Relaxed crystal structures

CdZn2Te3 (Cc), relaxed in r2SCAN:
{"group": "Cc", "cell": {"a": 7.659, "b": 13.3, "c": 7.642, "beta": 109.19}, "sites": [["Cd", "4a", 0, 0.0861, 0], ["Zn", "4a", 0.0004, 0.4169, 0.0014], ["Zn", "4a", 0.001, 0.254, 0.5022], ["Te", "4a", 0.1093, 0.4182, 0.3696], ["Te", "4a", 0.133, 0.2597, 0.8713], ["Te", "4a", 0.1358, 0.0924, 0.39]]}

MgCdZn2Te4 (I-42m), relaxed in r2SCAN:
{"group": "I-42m", "cell": {"a": 6.285, "c": 12.739}, "sites": [["Mg", "2a", 0, 0, 0], ["Cd", "2b", 0, 0, 0.5], ["Zn", "4d", 0, 0.5, 0.25], ["Te", "8i", 0.2469, 0.2469, 0.1339]]}

MgCdZn2Te4 (I-4), relaxed in r2SCAN:
{"group": "I-4", "cell": {"a": 6.339, "c": 12.511}, "sites": [["Zn", "2a", 0, 0, 0], ["Cd", "2b", 0, 0, 0.5], ["Zn", "2c", 0, 0.5, 0.25], ["Mg", "2d", 0, 0.5, 0.75], ["Te", "8g", 0.2284, 0.247, 0.1264]]}

CdZn2S3 (Cc), relaxed in r2SCAN:
{"group": "Cc", "cell": {"a": 6.787, "b": 11.804, "c": 6.76, "beta": 109.08}, "sites": [["Cd", "4a", 0, 0.0869, 0], ["Zn", "4a", 0.0004, 0.417, 0.0028], ["Zn", "4a", 0.0017, 0.2547, 0.5038], ["S", "4a", 0.1053, 0.4185, 0.3696], ["S", "4a", 0.1357, 0.2625, 0.8717], ["S", "4a", 0.1386, 0.0947, 0.3946]]}

CdZn2S3 (Cmc21), relaxed in r2SCAN:
{"group": "Cmc2_1", "cell": {"a": 11.771, "b": 6.799, "c": 6.396}, "sites": [["Cd", "4a", 0, 0.1736, 0.498], ["Zn", "8b", 0.1699, 0.3366, -0.0003], ["S", "8b", 0.178, 0.3443, 0.3654], ["S", "4a", 0, 0.1881, 0.8958]]}

CdZn4Te5 (P3m1), relaxed in r2SCAN:
{"group": "P3m1", "cell": {"a": 4.367, "c": 36.15}, "sites": [["Cd", "1a", 0, 0, 0], ["Cd", "1a", 0, 0, 0.2072], ["Zn", "1a", 0, 0, 0.4069], ["Zn", "1a", 0, 0, 0.6021], ["Zn", "1a", 0, 0, 0.7973], ["Zn", "1b", "1/3", "2/3", 0.1018], ["Zn", "1b", "1/3", "2/3", 0.3093], ["Zn", "1b", "1/3", "2/3", 0.5045], ["Zn", "1b", "1/3", "2/3", 0.6997], ["Zn", "1b", "1/3", "2/3", 0.8946], ["Te", "1a", 0, 0, 0.078], ["Te", "1a", 0, 0, 0.2852], ["Te", "1a", 0, 0, 0.4803], ["Te", "1a", 0, 0, 0.6755], ["Te", "1a", 0, 0, 0.8707], ["Te", "1b", "1/3", "2/3", 0.175], ["Te", "1b", "1/3", "2/3", 0.3827], ["Te", "1b", "1/3", "2/3", 0.5779], ["Te", "1b", "1/3", "2/3", 0.7731], ["Te", "1b", "1/3", "2/3", 0.9678]]}

CdZn4Te5 (I-4), relaxed in r2SCAN:
{"group": "I-4", "cell": {"a": 9.796, "c": 6.207}, "sites": [["Cd", "2a", 0, 0, 0], ["Zn", "8g", 0.1963, 0.4005, 0.0005], ["Te", "8g", 0.1057, 0.2087, 0.2652], ["Te", "2d", 0, 0.5, 0.75]]}

MgCdZn2S4 (I-42m), relaxed in r2SCAN:
{"group": "I-42m", "cell": {"a": 5.55, "c": 11.262}, "sites": [["Mg", "2a", 0, 0, 0], ["Cd", "2b", 0, 0, 0.5], ["Zn", "4d", 0, 0.5, 0.25], ["S", "8i", 0.2425, 0.2425, 0.1347]]}

CdZn7S8 (F-43m), relaxed in r2SCAN:
{"group": "F-43m", "cell": {"a": 10.905}, "sites": [["Cd", "4a", 0, 0, 0], ["Zn", "4b", 0.5, 0.5, 0.5], ["Zn", "24g", 0.0007, 0.25, 0.25], ["S", "16e", 0.3749, 0.3749, 0.3749], ["S", "16e", 0.8687, 0.8687, 0.8687]]}
